Relaxed surfaces of CsF (Pm-3m)

Miller indices refer to the conventional cell with roughly a = 3.7 Å. A slab's termination, or an adsorbate's site, needn't be the most stable one. Unless it was free, the lattice is the bulk crystal's, which may come from another functional.

A (211) slab (22 Cs and 22 F atoms), relaxed in r2SCAN with the first 24 atoms held:
44
Lattice="6.2983 0 0 0 10.2851 0 0 0 32.7097" pbc="T T F"
Cs 0 2.571 12.644
F 3.149 2.571 12.644
Cs 0 7.714 12.644
F 3.149 7.714 12.644
F 1.05 0 14.128
Cs 4.199 0 14.128
F 1.05 5.143 14.128
Cs 4.199 5.143 14.128
Cs 2.099 2.571 15.613
F 5.249 2.571 15.613
Cs 2.099 7.714 15.613
F 5.249 7.714 15.613
Cs 0 0 17.097
F 3.149 0 17.097
Cs 0 5.143 17.097
F 3.149 5.143 17.097
F 1.05 2.571 18.582
Cs 4.199 2.571 18.582
F 1.05 7.714 18.582
Cs 4.199 7.714 18.582
Cs 2.099 0 20.066
F 5.249 0 20.066
Cs 2.099 5.143 20.066
F 5.249 5.143 20.066
Cs 1.043 0.002 7.821
F 3.9 0.001 8.051
Cs 4.468 2.359 9.541
Cs 4.467 7.928 9.542
F 1.246 2.291 9.6
F 1.245 7.997 9.599
Cs 2.029 5.142 10.949
F 5.192 5.142 11.103
Cs 2.125 0 11.283
F 5.253 0.001 11.262
F 3.145 7.713 21.448
Cs 6.273 7.713 21.427
F 3.206 2.572 21.606
Cs 0.07 2.572 21.761
F 0.854 5.422 23.11
F 0.854 10.002 23.11
Cs 3.93 5.355 23.168
Cs 3.931 10.071 23.168
F 4.498 7.713 24.658
Cs 1.056 7.711 24.889

A (211) slab (11 Cs and 11 F atoms), relaxed in r2SCAN with the first 10 atoms held:
22
Lattice="5.1425 0 0 0 6.2983 0 0 0 31.2252" pbc="T T F"
Cs 2.571 0 12.644
F 2.571 3.149 12.644
F 0 1.05 14.128
Cs 0 4.199 14.128
Cs 2.571 2.099 15.613
F 2.571 5.249 15.613
Cs 0 0 17.097
F 0 3.149 17.097
F 2.571 1.05 18.582
Cs 2.571 4.199 18.582
Cs 0 0.338 8.275
F 0 3.255 8.454
Cs 2.571 4.036 9.523
F 2.571 0.893 9.603
F 0 5.346 11.216
Cs 0 2.167 11.295
Cs 0 2.032 19.93
F 0 5.151 20.009
F 2.571 3.306 21.622
Cs 2.571 0.162 21.702
F 0 0.944 22.771
Cs 0 3.86 22.95

A (100) slab (8 Cs and 8 F atoms), relaxed in r2SCAN with the first 6 atoms held:
16
Lattice="5.1425 0 0 0 5.1425 0 0 0 30.9253" pbc="T T F"
F 2.571 0 13.644
F 0 2.571 13.644
Cs 0 0 15.463
Cs 2.571 2.571 15.463
F 2.571 0 17.281
F 0 2.571 17.281
Cs 0 0 8.516
F 2.571 0 9.828
F 0 2.571 9.828
Cs 2.571 2.571 11.257
Cs 0 0 12.075
Cs 2.571 2.571 18.85
Cs 0 0 19.668
F 2.571 0 21.097
F 0 2.571 21.097
Cs 2.571 2.571 22.41

A (111) slab (14 Cs and 14 F atoms), relaxed in r2SCAN with the first 10 atoms held:
28
Lattice="5.1425 0 0 0 8.9071 0 0 0 31.076" pbc="T T F"
Cs 2.571 1.485 13.439
Cs 0 5.938 13.439
F 0 0 14.488
F 2.571 4.454 14.488
Cs 0 2.969 15.538
Cs 2.571 7.423 15.538
F 2.571 1.485 16.588
F 0 5.938 16.588
Cs 0 0 17.637
Cs 2.571 4.454 17.637
F 0 0.206 8.373
Cs 2.571 8.045 8.692
Cs 0 2.84 9.295
F 2.571 1.679 10.248
F 0 5.809 10.346
Cs 2.571 4.62 11.34
Cs 0 8.761 11.342
F 0 2.96 12.366
F 2.571 7.449 12.411
F 0 2.978 18.71
F 2.571 7.396 18.665
Cs 2.571 1.318 19.736
Cs 0 6.085 19.734
F 0 0.129 20.73
F 2.571 4.259 20.828
Cs 0 3.098 21.781
Cs 2.571 6.8 22.384
F 0 5.732 22.703

A (221) slab (26 Cs and 26 F atoms), relaxed in r2SCAN with the first 26 atoms held:
52
Lattice="5.1425 0 0 0 15.4276 0 0 0 32.1374" pbc="T T F"
Cs 0 5.143 12.432
Cs 2.571 12.856 12.432
F 2.571 6.857 13.038
F 0 14.571 13.038
Cs 2.571 0.857 13.644
Cs 0 8.571 13.644
F 0 2.571 14.251
F 2.571 10.285 14.251
Cs 2.571 4.285 14.857
Cs 0 11.999 14.857
F 0 6 15.463
F 2.571 13.713 15.463
Cs 0 0 16.069
Cs 2.571 7.714 16.069
F 2.571 1.714 16.675
F 0 9.428 16.675
Cs 0 3.428 17.281
Cs 2.571 11.142 17.281
F 2.571 5.143 17.887
F 0 12.856 17.887
Cs 0 6.857 18.493
Cs 2.571 14.571 18.493
F 0 0.857 19.099
F 2.571 8.571 19.099
Cs 2.571 2.571 19.705
Cs 0 10.285 19.705
F 0 0.685 8.341
Cs 2.571 1.754 8.394
Cs 0 10.276 8.925
F 2.571 11.457 9.347
F 0 4.243 9.563
Cs 2.571 5.578 9.829
Cs 0 13.851 9.907
F 0 7.892 10.524
F 2.571 15.361 10.689
Cs 0 1.818 11.182
Cs 2.571 9.294 11.344
F 0 11.096 11.792
F 2.571 3.473 11.859
F 0 4.241 20.279
F 2.571 12.046 20.345
Cs 0 13.848 20.794
Cs 2.571 5.895 20.956
F 0 7.781 21.449
F 2.571 15.249 21.614
Cs 2.571 9.29 22.231
Cs 0 2.135 22.309
F 2.571 3.471 22.574
F 0 11.685 22.79
Cs 2.571 12.866 23.212
Cs 0 5.96 23.744
F 2.571 7.029 23.797
